Relaxed structures: P4/mmm NbIr(110) on Fm-3m Ca(100)

1 cell of NbIr(110) on 1 of Ca(100), with [1-10] along [011]; the film is strained by +1.8% and −2.6% in the plane and +0.9% along its normal. The learned potential PET-MAD placed the film on the substrate, for up to three pairs of terminations. DFT then relaxed up to 6 Å on each side of the interface, with the rest of the substrate held and the rest of the film rigid, and the same atoms of each slab alone.

The interface (5 Ca, 6 Ir and 6 Nb atoms), relaxed in r2SCAN+rVV10:
17
Lattice="3.928 0 0 0 3.928 0 0 0 38.4" pbc="T T F"
Ca 3.927 3.919 7.268
Ca 1.961 1.96 9.952
Ca 0 0 12.712
Ca 1.968 1.965 15.459
Ca 0.01 0.007 18.323
Nb 1.978 2.135 20.837
Ir 0.013 0.46 21.036
Ir 1.977 0.405 22.964
Nb 0.014 2.4 22.981
Ir 0.011 0.402 25.017
Nb 1.974 2.358 25.004
Ir 1.975 0.393 27.058
Nb 0.009 2.368 27.066
Ir 0.019 0.372 29.112
Nb 1.985 2.322 29.105
Ir 1.984 0.376 31.071
Nb 0.033 2.53 31.174

The strained slab of P4/mmm NbIr(110) alone (6 Ir and 6 Nb atoms), relaxed in r2SCAN+rVV10:
12
Lattice="3.928 0 0 0 3.928 0 0 0 24" pbc="T T F"
Nb 1.983 2.506 6.901
Ir 0.006 0.318 6.983
Ir 1.976 0.378 8.936
Nb 0.012 2.33 8.952
Ir 0.011 0.368 10.979
Nb 1.972 2.339 10.958
Ir 1.975 0.369 13.018
Nb 0.008 2.344 13.026
Ir 0.019 0.349 15.072
Nb 1.984 2.298 15.065
Ir 1.984 0.352 17.031
Nb 0.033 2.507 17.134
